Relaxed structures from a DFT study of atomic Cl adsorbed on bare MgO(100)

They can include metastable forms and reference structures, such as a clean host or a free molecule. Learned potentials proposed many of the starting structures, and made any amorphous part.

A slab (ClMg48O48, net moment 1 μB), relaxed in r2SCAN+rVV10 with the first 32 atoms held:
97
Lattice="11.8655 0 0 0 11.8655 0 0 0 21" pbc="T T F"
O 1.464 1.476 5
O 4.431 1.476 5
O 7.397 1.476 5
O 10.364 1.476 5
Mg 2.948 2.96 5.04
Mg 5.915 2.96 5.04
Mg 8.881 2.96 5.04
Mg 11.847 2.96 5.04
O 1.464 4.442 5
O 4.431 4.442 5
O 7.397 4.442 5
O 10.364 4.442 5
Mg 2.948 5.926 5.04
Mg 5.915 5.926 5.04
Mg 8.881 5.926 5.04
Mg 11.847 5.926 5.04
O 1.464 7.408 5
O 4.431 7.408 5
O 7.397 7.408 5
O 10.364 7.408 5
Mg 2.948 8.892 5.04
Mg 5.915 8.892 5.04
Mg 8.881 8.892 5.04
Mg 11.847 8.892 5.04
O 1.464 10.375 5
O 4.431 10.375 5
O 7.397 10.375 5
O 10.364 10.375 5
Mg 2.948 11.859 5.04
Mg 5.915 11.859 5.04
Mg 8.881 11.859 5.04
Mg 11.847 11.859 5.04
O 2.94 0 7.131
Mg 1.456 1.486 7.06
Mg 4.43 1.478 7.13
Mg 7.399 1.476 7.119
Mg 10.367 1.48 7.132
O 2.943 2.951 7.129
O 5.912 2.958 7.121
O 8.88 2.96 7.119
O 11.853 2.953 7.132
Mg 1.461 4.44 7.131
Mg 4.432 4.444 7.121
Mg 7.399 4.443 7.121
Mg 10.366 4.44 7.126
O 2.951 5.926 7.117
O 5.915 5.925 7.119
O 8.881 5.925 7.12
O 11.846 5.927 7.119
Mg 1.465 7.407 7.119
Mg 4.433 7.407 7.12
Mg 7.399 7.407 7.12
Mg 10.364 7.407 7.121
O 2.949 8.895 7.121
O 5.915 8.891 7.119
O 8.881 8.891 7.119
O 11.848 8.894 7.121
Mg 1.463 10.376 7.129
Mg 4.437 10.37 7.119
Mg 7.399 10.374 7.12
Mg 10.362 10.374 7.121
O 5.911 11.858 7.121
O 8.88 11.856 7.117
O 11.856 11.863 7.129
O 1.5 1.438 9.176
O 4.428 1.472 9.246
O 7.397 1.475 9.237
O 10.361 1.47 9.22
Mg 2.974 2.992 9.238
Mg 5.921 2.959 9.205
Mg 8.878 2.957 9.203
O 1.471 4.446 9.217
O 4.438 4.446 9.239
O 7.397 4.441 9.238
O 10.357 4.449 9.242
Mg 2.947 5.928 9.2
Mg 5.917 5.925 9.203
Mg 8.881 5.925 9.204
Mg 11.85 5.928 9.202
O 1.466 7.41 9.236
O 4.432 7.407 9.238
O 7.398 7.408 9.239
O 10.365 7.409 9.238
Mg 2.948 8.881 9.204
Mg 5.919 8.887 9.202
Mg 8.881 8.889 9.203
Mg 11.848 8.885 9.205
O 1.468 10.377 9.246
O 4.44 10.366 9.238
O 7.399 10.374 9.238
O 10.361 10.368 9.239
Mg 2.991 11.815 9.219
Mg 11.814 11.831 9.235
Mg 5.925 11.858 9.204
Mg 8.878 11.859 9.201
Mg 11.816 2.991 9.289
Cl 1.047 1.93 11.453

A slab (ClMg48O48, net moment 1 μB), relaxed in r2SCAN+rVV10 with the first 32 atoms held:
97
Lattice="11.8655 0 0 0 11.8655 0 0 0 21" pbc="T T F"
O 1.464 1.476 5
O 4.431 1.476 5
O 7.397 1.476 5
O 10.364 1.476 5
Mg 2.948 2.96 5.04
Mg 5.915 2.96 5.04
Mg 8.881 2.96 5.04
Mg 11.847 2.96 5.04
O 1.464 4.442 5
O 4.431 4.442 5
O 7.397 4.442 5
O 10.364 4.442 5
Mg 2.948 5.926 5.04
Mg 5.915 5.926 5.04
Mg 8.881 5.926 5.04
Mg 11.847 5.926 5.04
O 1.464 7.408 5
O 4.431 7.408 5
O 7.397 7.408 5
O 10.364 7.408 5
Mg 2.948 8.892 5.04
Mg 5.915 8.892 5.04
Mg 8.881 8.892 5.04
Mg 11.847 8.892 5.04
O 1.464 10.375 5
O 4.431 10.375 5
O 7.397 10.375 5
O 10.364 10.375 5
Mg 2.948 11.859 5.04
Mg 5.915 11.859 5.04
Mg 8.881 11.859 5.04
Mg 11.847 11.859 5.04
Mg 1.462 1.474 7.125
Mg 4.43 1.476 7.121
Mg 7.397 1.477 7.121
Mg 10.367 1.474 7.131
O 2.948 2.959 7.12
O 5.914 2.959 7.119
O 8.878 2.96 7.117
O 11.848 2.961 7.119
Mg 1.465 4.441 7.121
Mg 4.43 4.441 7.12
Mg 7.396 4.44 7.12
Mg 10.364 4.441 7.119
O 2.947 5.925 7.119
O 5.913 5.924 7.119
O 8.88 5.929 7.121
O 11.846 5.928 7.121
Mg 1.466 7.407 7.121
Mg 4.429 7.407 7.12
Mg 7.392 7.403 7.119
Mg 10.366 7.409 7.129
O 2.948 8.889 7.117
O 5.917 8.891 7.121
O 8.888 8.899 7.13
O 11.838 8.896 7.128
Mg 1.462 10.379 7.131
Mg 4.43 10.375 7.119
Mg 7.398 10.377 7.13
Mg 10.372 10.385 7.06
O 8.885 11.85 7.129
O 2.949 11.859 7.119
O 5.917 11.857 7.121
O 11.842 11.853 7.132
Mg 8.856 0.025 9.24
O 1.472 1.483 9.241
O 4.431 1.474 9.238
O 7.391 1.479 9.239
O 10.358 1.48 9.215
Mg 2.948 2.959 9.204
Mg 5.912 2.959 9.203
Mg 8.882 2.961 9.2
Mg 11.844 2.962 9.202
O 1.463 4.442 9.238
O 4.43 4.441 9.239
O 7.397 4.441 9.238
O 10.363 4.443 9.236
Mg 2.948 5.923 9.203
Mg 5.91 5.921 9.202
Mg 8.88 5.915 9.204
Mg 11.846 5.918 9.205
O 1.468 7.402 9.239
O 4.43 7.408 9.238
O 7.389 7.4 9.238
O 10.361 7.411 9.245
Mg 8.838 8.849 9.218
Mg 0.014 8.864 9.234
Mg 2.95 8.893 9.201
Mg 5.904 8.891 9.204
O 10.33 10.335 9.175
O 1.467 10.369 9.22
O 4.432 10.374 9.236
O 7.4 10.371 9.245
Mg 2.95 11.856 9.203
Mg 5.908 11.858 9.205
Mg 0.012 0.024 9.287
Cl 10.764 10.839 11.454
